Relaxed structures from a DFT study of P on Ir's site at the 1/2⟨110⟩ 60° dislocation in Ir (Fm-3m)

They can include metastable forms and reference structures, such as a clean host or a free molecule. Learned potentials proposed many of the starting structures, and made any amorphous part.

The defect in the dipole's cell (Ir629P), relaxed in PBEsol with the first 429 atoms held:
630
Lattice="41.2196 0 -0.6772 1.2199 26.5685 0.7014 0 0 8.1259" pbc="T T T"
Ir 34.02 0.874 -0.262
Ir 29.19 1.041 -0.292
Ir 24.336 1.26 -0.314
Ir 38.848 0.854 -0.192
Ir 35.643 3.057 -0.193
Ir 30.854 3.17 -0.224
Ir 26.027 3.374 -0.24
Ir 32.51 5.323 -0.163
Ir 27.737 5.492 -0.171
Ir 22.82 5.698 -0.175
Ir 40.429 3.069 -0.131
Ir 37.247 5.254 -0.142
Ir 34.148 7.5 -0.118
Ir 38.822 7.468 -0.115
Ir 29.502 7.641 -0.119
Ir 24.94 7.872 -0.109
Ir 20.484 8.04 -0.073
Ir 35.735 9.694 -0.085
Ir 40.367 9.702 -0.11
Ir 31.114 9.81 -0.072
Ir 26.536 10.019 -0.053
Ir 37.292 11.902 -0.063
Ir 38.824 14.131 -0.053
Ir 40.341 16.377 -0.074
Ir 41.806 18.627 -0.056
Ir 16.011 7.983 0.024
Ir 32.693 11.983 -0.032
Ir 28.119 12.183 -0.007
Ir 34.266 14.157 0.003
Ir 29.71 14.351 0.036
Ir 35.823 16.353 0.028
Ir 31.289 16.51 0.081
Ir 37.31 18.581 0.092
Ir 32.864 18.65 0.14
Ir 28.342 18.902 0.157
Ir 35.217 20.875 0.216
Ir 30.177 21.048 0.21
Ir 11.497 7.925 0.259
Ir 40.238 20.882 0.269
Ir 36.831 23.016 0.337
Ir 31.897 23.159 0.285
Ir 27.056 23.379 0.269
Ir 28.732 25.497 0.338
Ir 8.376 9.992 0.387
Ir 5.27 12.09 0.448
Ir 6.76 14.384 0.36
Ir 3.665 16.476 0.445
Ir 38.463 25.213 0.425
Ir 33.594 25.281 0.363
Ir 2.274 7.549 0.544
Ir 6.922 7.704 0.468
Ir 3.773 9.811 0.503
Ir 2.172 14.21 0.516
Ir 41.779 23.073 0.463
Ir 2.463 0.949 0.604
Ir 3.997 3.19 0.607
Ir 0.762 5.301 0.563
Ir 5.506 5.436 0.586
Ir 0.671 11.952 0.553
Ir 7.292 1.122 0.678
Ir 8.803 3.365 0.669
Ir 10.305 5.602 0.677
Ir 13.699 3.519 0.879
Ir 21.9 1.357 1.022
Ir 18.641 3.585 1.041
Ir 36.431 0.846 1.119
Ir 31.609 0.943 1.074
Ir 26.766 1.15 1.052
Ir 33.252 3.097 1.143
Ir 28.447 3.265 1.122
Ir 23.597 3.489 1.104
Ir 15.245 5.711 1.092
Ir 38.034 3.048 1.187
Ir 34.88 5.274 1.2
Ir 39.614 5.263 1.228
Ir 30.131 5.398 1.186
Ir 25.317 5.599 1.183
Ir 20.22 5.746 1.175
Ir 36.484 7.469 1.239
Ir 41.159 7.496 1.235
Ir 31.819 7.558 1.235
Ir 27.206 7.746 1.238
Ir 18.258 8.008 1.315
Ir 22.705 7.995 1.259
Ir 33.421 9.737 1.276
Ir 38.051 9.682 1.26
Ir 28.818 9.905 1.289
Ir 24.265 10.141 1.319
Ir 34.992 11.925 1.309
Ir 39.591 11.913 1.266
Ir 30.401 12.073 1.334
Ir 36.546 14.123 1.334
Ir 41.104 14.159 1.255
Ir 38.084 16.353 1.338
Ir 3.972 20.985 1.343
Ir 2.131 25.277 1.271
Ir 25.842 12.299 1.363
Ir 31.987 14.239 1.375
Ir 27.432 14.466 1.405
Ir 33.558 16.403 1.414
Ir 39.549 18.618 1.397
Ir 5.482 23.209 1.39
Ir 6.988 25.452 1.382
Ir 13.752 7.978 1.495
Ir 29.015 16.632 1.451
Ir 35.088 18.574 1.476
Ir 30.62 18.785 1.506
Ir 32.638 20.94 1.566
Ir 37.769 20.859 1.583
Ir 27.77 21.151 1.564
Ir 29.471 23.274 1.63
Ir 9.222 7.81 1.74
Ir 10.664 10.097 1.656
Ir 7.565 12.187 1.735
Ir 5.95 16.577 1.71
Ir 39.316 23.04 1.737
Ir 34.341 23.053 1.656
Ir 36.027 25.218 1.743
Ir 31.159 25.386 1.703
Ir 26.309 25.604 1.682
Ir 6.079 9.893 1.807
Ir 4.466 14.286 1.794
Ir 40.907 25.24 1.843
Ir 0.049 0.886 1.904
Ir 1.602 3.119 1.934
Ir 3.131 5.362 1.928
Ir 4.603 7.618 1.871
Ir 1.461 9.747 1.895
Ir 2.972 12.011 1.86
Ir 1.386 16.41 1.887
Ir 2.84 18.652 1.851
Ir 4.875 1.031 1.997
Ir 6.399 3.274 1.99
Ir 7.892 5.521 1.958
Ir 11.224 3.461 2.081
Ir 16.165 3.555 2.34
Ir 12.782 5.647 2.277
Ir 34.02 0.874 2.447
Ir 29.19 1.041 2.416
Ir 24.336 1.26 2.395
Ir 21.138 3.581 2.435
Ir 1.477 20.935 2.418
Ir 38.848 0.854 2.517
Ir 35.643 3.057 2.515
Ir 30.854 3.17 2.485
Ir 26.027 3.374 2.469
Ir 32.51 5.323 2.546
Ir 27.737 5.492 2.538
Ir 17.706 5.741 2.507
Ir 22.82 5.698 2.534
Ir 40.429 3.069 2.577
Ir 37.247 5.254 2.567
Ir 34.148 7.5 2.59
Ir 38.822 7.468 2.594
Ir 29.502 7.641 2.589
Ir 24.94 7.872 2.6
Ir 20.484 8.04 2.636
Ir 35.735 9.694 2.624
Ir 40.367 9.702 2.598
Ir 31.114 9.81 2.636
Ir 37.292 11.902 2.645
Ir 40.341 16.377 2.635
Ir 16.011 7.983 2.732
Ir 26.536 10.019 2.656
Ir 32.693 11.983 2.677
Ir 28.119 12.183 2.702
Ir 38.824 14.131 2.655
Ir 34.266 14.157 2.712
Ir 29.71 14.351 2.745
Ir 35.823 16.353 2.737
Ir 41.806 18.627 2.653
Ir 3.046 23.114 2.665
Ir 4.559 25.355 2.693
Ir 31.289 16.51 2.79
Ir 37.31 18.581 2.8
Ir 32.864 18.65 2.849
Ir 28.342 18.902 2.866
Ir 35.217 20.875 2.925
Ir 30.177 21.048 2.919
Ir 11.497 7.925 2.968
Ir 40.238 20.882 2.977
Ir 36.831 23.016 3.045
Ir 31.897 23.159 2.993
Ir 27.056 23.379 2.977
Ir 28.732 25.497 3.046
Ir 8.376 9.992 3.096
Ir 6.76 14.384 3.069
Ir 5.106 18.754 3.079
Ir 38.463 25.213 3.134
Ir 33.594 25.281 3.072
Ir 6.922 7.704 3.177
Ir 3.773 9.811 3.212
Ir 5.27 12.09 3.156
Ir 2.172 14.21 3.225
Ir 3.665 16.476 3.154
Ir 41.779 23.073 3.171
Ir 2.463 0.949 3.312
Ir 3.997 3.19 3.316
Ir 0.762 5.301 3.272
Ir 5.506 5.436 3.295
Ir 2.274 7.549 3.253
Ir 0.671 11.952 3.262
Ir 7.292 1.122 3.386
Ir 8.803 3.365 3.377
Ir 10.305 5.602 3.386
Ir 13.699 3.519 3.587
Ir 21.9 1.357 3.731
Ir 18.641 3.585 3.749
Ir 36.431 0.846 3.828
Ir 31.609 0.943 3.783
Ir 26.766 1.15 3.761
Ir 28.447 3.265 3.831
Ir 23.597 3.489 3.813
Ir 15.245 5.711 3.801
Ir 38.034 3.048 3.895
Ir 33.252 3.097 3.852
Ir 34.88 5.274 3.908
Ir 39.614 5.263 3.937
Ir 30.131 5.398 3.894
Ir 25.317 5.599 3.892
Ir 20.22 5.746 3.883
Ir 36.484 7.469 3.947
Ir 41.159 7.496 3.944
Ir 31.819 7.558 3.943
Ir 27.206 7.746 3.947
Ir 18.258 8.008 4.023
Ir 22.705 7.995 3.968
Ir 33.421 9.737 3.985
Ir 38.051 9.682 3.968
Ir 28.818 9.905 3.998
Ir 24.265 10.141 4.028
Ir 34.992 11.925 4.018
Ir 39.591 11.913 3.974
Ir 30.401 12.073 4.043
Ir 36.546 14.123 4.043
Ir 41.104 14.159 3.963
Ir 38.084 16.353 4.047
Ir 2.131 25.277 3.98
Ir 25.842 12.299 4.071
Ir 31.987 14.239 4.084
Ir 27.432 14.466 4.114
Ir 33.558 16.403 4.122
Ir 39.549 18.618 4.106
Ir 3.972 20.985 4.051
Ir 5.482 23.209 4.098
Ir 6.988 25.452 4.091
Ir 13.752 7.978 4.203
Ir 29.015 16.632 4.16
Ir 35.088 18.574 4.184
Ir 30.62 18.785 4.215
Ir 32.638 20.94 4.275
Ir 37.769 20.859 4.292
Ir 27.77 21.151 4.273
Ir 29.471 23.274 4.339
Ir 9.222 7.81 4.449
Ir 10.664 10.097 4.365
Ir 7.565 12.187 4.444
Ir 5.95 16.577 4.419
Ir 39.316 23.04 4.446
Ir 34.341 23.053 4.365
Ir 31.159 25.386 4.411
Ir 26.309 25.604 4.39
Ir 6.079 9.893 4.516
Ir 4.466 14.286 4.503
Ir 36.027 25.218 4.452
Ir 0.049 0.886 4.613
Ir 1.602 3.119 4.642
Ir 3.131 5.362 4.637
Ir 4.603 7.618 4.579
Ir 1.461 9.747 4.604
Ir 2.972 12.011 4.569
Ir 1.386 16.41 4.595
Ir 2.84 18.652 4.56
Ir 40.907 25.24 4.552
Ir 4.875 1.031 4.705
Ir 6.399 3.274 4.699
Ir 7.892 5.521 4.667
Ir 11.224 3.461 4.79
Ir 16.165 3.555 5.048
Ir 12.782 5.647 4.985
Ir 29.19 1.041 5.125
Ir 24.336 1.26 5.103
Ir 21.138 3.581 5.144
Ir 1.477 20.935 5.127
Ir 34.02 0.874 5.156
Ir 38.848 0.854 5.226
Ir 35.643 3.057 5.224
Ir 30.854 3.17 5.194
Ir 26.027 3.374 5.178
Ir 27.737 5.492 5.246
Ir 17.706 5.741 5.216
Ir 22.82 5.698 5.243
Ir 40.429 3.069 5.286
Ir 32.51 5.323 5.254
Ir 37.247 5.254 5.275
Ir 34.148 7.5 5.299
Ir 38.822 7.468 5.302
Ir 29.502 7.641 5.298
Ir 24.94 7.872 5.308
Ir 20.484 8.04 5.344
Ir 35.735 9.694 5.333
Ir 40.367 9.702 5.307
Ir 31.114 9.81 5.345
Ir 40.341 16.377 5.343
Ir 16.011 7.983 5.441
Ir 26.536 10.019 5.365
Ir 37.292 11.902 5.354
Ir 32.693 11.983 5.385
Ir 28.119 12.183 5.411
Ir 38.824 14.131 5.364
Ir 34.266 14.157 5.42
Ir 35.823 16.353 5.446
Ir 41.806 18.627 5.361
Ir 3.046 23.114 5.374
Ir 4.559 25.355 5.402
Ir 29.71 14.351 5.454
Ir 31.289 16.51 5.499
Ir 37.31 18.581 5.509
Ir 32.864 18.65 5.557
Ir 28.342 18.902 5.574
Ir 35.217 20.875 5.634
Ir 30.177 21.048 5.628
Ir 11.497 7.925 5.676
Ir 40.238 20.882 5.686
Ir 31.897 23.159 5.702
Ir 27.056 23.379 5.686
Ir 8.376 9.992 5.804
Ir 6.76 14.384 5.778
Ir 5.106 18.754 5.788
Ir 36.831 23.016 5.754
Ir 38.463 25.213 5.842
Ir 33.594 25.281 5.78
Ir 28.732 25.497 5.755
Ir 6.922 7.704 5.885
Ir 3.773 9.811 5.921
Ir 5.27 12.09 5.865
Ir 2.172 14.21 5.933
Ir 3.665 16.476 5.862
Ir 41.779 23.073 5.88
Ir 2.463 0.949 6.021
Ir 3.997 3.19 6.024
Ir 0.762 5.301 5.981
Ir 5.506 5.436 6.003
Ir 2.274 7.549 5.961
Ir 0.671 11.952 5.971
Ir 7.292 1.122 6.095
Ir 8.803 3.365 6.086
Ir 10.305 5.602 6.094
Ir 13.699 3.519 6.296
Ir 21.9 1.357 6.439
Ir 36.431 0.846 6.537
Ir 31.609 0.943 6.492
Ir 26.766 1.15 6.47
Ir 28.447 3.265 6.539
Ir 23.597 3.489 6.521
Ir 18.641 3.585 6.458
Ir 15.245 5.711 6.509
Ir 38.034 3.048 6.604
Ir 33.252 3.097 6.561
Ir 34.88 5.274 6.617
Ir 39.614 5.263 6.645
Ir 30.131 5.398 6.603
Ir 25.317 5.599 6.6
Ir 20.22 5.746 6.592
Ir 36.484 7.469 6.656
Ir 41.159 7.496 6.652
Ir 31.819 7.558 6.652
Ir 27.206 7.746 6.655
Ir 18.258 8.008 6.732
Ir 22.705 7.995 6.677
Ir 33.421 9.737 6.694
Ir 38.051 9.682 6.677
Ir 28.818 9.905 6.707
Ir 24.265 10.141 6.737
Ir 34.992 11.925 6.726
Ir 39.591 11.913 6.683
Ir 41.104 14.159 6.672
Ir 2.131 25.277 6.689
Ir 30.401 12.073 6.752
Ir 25.842 12.299 6.78
Ir 36.546 14.123 6.752
Ir 31.987 14.239 6.792
Ir 27.432 14.466 6.823
Ir 33.558 16.403 6.831
Ir 38.084 16.353 6.755
Ir 39.549 18.618 6.814
Ir 3.972 20.985 6.76
Ir 5.482 23.209 6.807
Ir 6.988 25.452 6.799
Ir 13.752 7.978 6.912
Ir 29.015 16.632 6.869
Ir 35.088 18.574 6.893
Ir 30.62 18.785 6.923
Ir 32.638 20.94 6.983
Ir 37.769 20.859 7.001
Ir 27.77 21.151 6.981
Ir 29.471 23.274 7.048
Ir 10.664 10.097 7.074
Ir 5.95 16.577 7.128
Ir 34.341 23.053 7.074
Ir 31.159 25.386 7.12
Ir 26.309 25.604 7.099
Ir 9.222 7.81 7.158
Ir 6.079 9.893 7.224
Ir 7.565 12.187 7.153
Ir 4.466 14.286 7.211
Ir 39.316 23.04 7.155
Ir 36.027 25.218 7.16
Ir 0.049 0.886 7.322
Ir 3.131 5.362 7.346
Ir 4.603 7.618 7.288
Ir 1.461 9.747 7.313
Ir 2.972 12.011 7.277
Ir 1.386 16.41 7.304
Ir 2.84 18.652 7.269
Ir 40.907 25.24 7.261
Ir 4.875 1.031 7.414
Ir 1.602 3.119 7.351
Ir 6.399 3.274 7.407
Ir 7.892 5.521 7.376
Ir 11.224 3.461 7.498
Ir 12.782 5.647 7.694
Ir 16.165 3.555 7.757
Ir 1.477 20.935 7.836
Ir 21.138 3.581 7.852
Ir 17.706 5.741 7.925
Ir 3.046 23.114 8.083
Ir 4.559 25.355 8.11
Ir 5.106 18.754 8.497
Ir 21.997 10.23 -0.011
Ir 23.564 12.403 0.024
Ir 17.475 10.245 0.074
Ir 19.001 12.501 0.068
Ir 25.146 14.57 0.063
Ir 15.953 14.685 0.14
Ir 20.553 14.697 0.092
Ir 26.727 16.74 0.107
Ir 22.117 16.887 0.122
Ir 12.946 10.178 0.213
Ir 14.444 12.433 0.159
Ir 11.352 14.571 0.231
Ir 23.702 19.074 0.154
Ir 25.383 21.24 0.206
Ir 9.859 12.287 0.305
Ir 23.892 25.695 0.313
Ir 12.146 1.303 0.774
Ir 17.029 1.387 0.948
Ir 19.733 10.261 1.377
Ir 21.284 12.468 1.397
Ir 22.85 14.65 1.431
Ir 15.215 10.218 1.491
Ir 16.724 12.464 1.463
Ir 13.653 14.638 1.535
Ir 18.252 14.699 1.462
Ir 24.427 16.827 1.468
Ir 15.171 16.892 1.521
Ir 19.799 16.923 1.483
Ir 12.038 19.035 1.539
Ir 26.035 19 1.511
Ir 16.709 19.131 1.486
Ir 21.391 19.122 1.505
Ir 8.787 21.141 1.481
Ir 13.542 21.284 1.509
Ir 18.274 21.355 1.528
Ir 10.292 23.387 1.458
Ir 15.076 23.533 1.508
Ir 11.82 25.63 1.455
Ir 12.153 12.372 1.579
Ir 9.054 14.483 1.646
Ir 10.545 16.766 1.586
Ir 7.399 18.868 1.626
Ir 23.008 21.308 1.554
Ir 24.653 23.468 1.613
Ir 19.866 23.556 1.579
Ir 16.654 25.745 1.565
Ir 21.483 25.749 1.646
Ir 9.719 1.217 2.072
Ir 14.584 1.354 2.224
Ir 19.47 1.398 2.348
Ir 21.997 10.23 2.698
Ir 23.564 12.403 2.732
Ir 17.475 10.245 2.782
Ir 19.005 12.482 2.778
Ir 25.146 14.57 2.772
Ir 15.954 14.68 2.849
Ir 20.548 14.697 2.8
Ir 26.727 16.741 2.816
Ir 22.114 16.892 2.83
Ir 6.396 21.055 2.808
Ir 7.888 23.301 2.78
Ir 12.691 23.462 2.84
Ir 9.407 25.544 2.773
Ir 12.945 10.178 2.923
Ir 14.444 12.43 2.866
Ir 11.349 14.57 2.939
Ir 12.856 16.84 2.899
Ir 17.477 16.926 2.868
Ir 9.709 18.96 2.923
Ir 14.392 19.086 2.903
Ir 19.04 19.143 2.877
Ir 23.717 19.074 2.866
Ir 11.169 21.218 2.851
Ir 25.382 21.241 2.914
Ir 15.908 21.332 2.885
Ir 20.642 21.344 2.898
Ir 17.474 23.558 2.903
Ir 14.232 25.703 2.856
Ir 9.859 12.286 3.014
Ir 8.244 16.679 2.994
Ir 22.259 23.529 2.952
Ir 23.893 25.695 3.022
Ir 19.069 25.763 2.968
Ir 12.146 1.304 3.484
Ir 17.029 1.386 3.657
P 16.762 19.219 3.88
Ir 19.733 10.258 4.088
Ir 21.284 12.47 4.106
Ir 22.85 14.65 4.139
Ir 15.216 10.218 4.199
Ir 16.726 12.468 4.171
Ir 13.65 14.632 4.243
Ir 18.249 14.705 4.171
Ir 24.426 16.827 4.176
Ir 15.167 16.881 4.232
Ir 19.792 16.926 4.199
Ir 12.039 19.033 4.242
Ir 26.037 19.001 4.221
Ir 21.382 19.123 4.215
Ir 8.79 21.141 4.19
Ir 13.545 21.277 4.223
Ir 18.266 21.348 4.245
Ir 10.291 23.387 4.165
Ir 15.082 23.524 4.217
Ir 11.821 25.628 4.163
Ir 12.158 12.38 4.288
Ir 10.547 16.769 4.293
Ir 7.398 18.868 4.335
Ir 23.005 21.306 4.262
Ir 24.652 23.468 4.321
Ir 19.872 23.562 4.288
Ir 16.652 25.742 4.273
Ir 9.054 14.483 4.354
Ir 21.476 25.742 4.355
Ir 9.719 1.218 4.78
Ir 14.583 1.354 4.932
Ir 19.468 1.397 5.056
Ir 21.997 10.23 5.406
Ir 23.564 12.403 5.441
Ir 17.475 10.244 5.491
Ir 19.005 12.482 5.484
Ir 25.146 14.57 5.481
Ir 20.548 14.696 5.508
Ir 26.727 16.741 5.524
Ir 22.116 16.891 5.537
Ir 6.396 21.055 5.516
Ir 7.888 23.301 5.489
Ir 12.69 23.463 5.547
Ir 9.408 25.544 5.482
Ir 12.945 10.178 5.63
Ir 14.445 12.428 5.578
Ir 11.349 14.57 5.65
Ir 15.953 14.68 5.557
Ir 12.854 16.839 5.607
Ir 17.483 16.922 5.561
Ir 9.709 18.96 5.63
Ir 14.365 19.093 5.594
Ir 19.043 19.136 5.581
Ir 23.717 19.074 5.572
Ir 11.168 21.218 5.56
Ir 25.383 21.241 5.622
Ir 15.896 21.334 5.592
Ir 20.637 21.343 5.604
Ir 17.475 23.554 5.61
Ir 14.232 25.702 5.562
Ir 9.859 12.286 5.722
Ir 8.243 16.679 5.703
Ir 22.26 23.529 5.663
Ir 23.893 25.695 5.73
Ir 19.068 25.763 5.679
Ir 12.149 1.302 6.196
Ir 17.028 1.386 6.365
Ir 19.732 10.262 6.8
Ir 21.284 12.469 6.814
Ir 22.851 14.65 6.846
Ir 15.215 10.219 6.908
Ir 16.725 12.463 6.879
Ir 18.25 14.704 6.881
Ir 24.427 16.826 6.884
Ir 15.178 16.904 6.924
Ir 19.801 16.921 6.905
Ir 26.034 19.001 6.933
Ir 16.705 19.129 6.874
Ir 21.384 19.122 6.924
Ir 8.788 21.143 6.898
Ir 13.536 21.285 6.931
Ir 18.26 21.339 6.942
Ir 10.291 23.388 6.874
Ir 15.078 23.526 6.929
Ir 11.819 25.63 6.871
Ir 12.153 12.371 6.998
Ir 13.653 14.637 6.95
Ir 10.544 16.766 7.002
Ir 7.402 18.868 7.047
Ir 12.035 19.034 6.955
Ir 23.009 21.308 6.969
Ir 24.652 23.468 7.03
Ir 19.865 23.555 6.994
Ir 16.653 25.745 6.981
Ir 9.054 14.484 7.063
Ir 21.483 25.749 7.064
Ir 9.719 1.217 7.489
Ir 14.582 1.354 7.641
Ir 19.468 1.397 7.765
Ir 6.396 21.055 8.225
Ir 7.888 23.301 8.198
Ir 9.407 25.544 8.19
Ir 12.859 16.842 8.316
Ir 17.487 16.924 8.261
Ir 9.728 18.96 8.338
Ir 14.374 19.097 8.287
Ir 19.045 19.137 8.273
Ir 11.166 21.223 8.27
Ir 15.9 21.332 8.281
Ir 20.636 21.341 8.315
Ir 12.684 23.463 8.258
Ir 17.472 23.551 8.32
Ir 14.238 25.689 8.27
Ir 8.243 16.68 8.412
Ir 22.256 23.529 8.369
Ir 19.069 25.761 8.386
